Relaxed structures from a DFT study of a free-standing 1.06 nm diameter [100] nanowire of Ag (Fm-3m); 21 atoms per repeat

They can include metastable forms, forms that only their symmetry keeps from distorting, and reference structures, such as a clean host or a free molecule. Many lattices were held, and may come from another functional.

A wire (21 Ag atoms), relaxed in PBEsol:
21
Lattice="4.1051 0 0 0 20.2 0 0 -10.1 17.4937" pbc="T F F"
Ag 2.053 3.626 4.587
Ag 2.053 6.474 4.587
Ag 0 5.05 5.836
Ag 0 2.25 5.947
Ag 0 7.85 5.947
Ag 2.053 0.89 7.322
Ag 2.053 3.647 7.344
Ag 2.053 6.453 7.344
Ag 2.053 9.21 7.322
Ag 0 2.139 8.747
Ag 0 5.05 8.747
Ag 0 7.961 8.747
Ag 2.053 0.89 10.171
Ag 2.053 3.647 10.15
Ag 2.053 6.453 10.15
Ag 2.053 9.21 10.171
Ag 0 2.25 11.547
Ag 0 7.85 11.547
Ag 0 5.05 11.658
Ag 2.053 3.626 12.906
Ag 2.053 6.474 12.906

A wire (21 Ag atoms), relaxed in r2SCAN:
21
Lattice="4.1051 0 0 0 20.2 0 0 -10.1 17.4937" pbc="T F F"
Ag 2.053 3.605 4.521
Ag 2.053 6.495 4.521
Ag 0 5.05 5.798
Ag 0 2.2 5.896
Ag 0 7.901 5.896
Ag 2.053 0.824 7.302
Ag 2.053 3.622 7.319
Ag 2.053 6.478 7.319
Ag 2.053 9.276 7.302
Ag 0 2.1 8.747
Ag 0 5.05 8.747
Ag 0 8 8.747
Ag 2.053 0.824 10.192
Ag 2.053 3.622 10.174
Ag 2.053 6.478 10.174
Ag 2.053 9.276 10.192
Ag 0 2.199 11.598
Ag 0 7.9 11.598
Ag 0 5.05 11.696
Ag 2.053 3.605 12.973
Ag 2.053 6.495 12.972
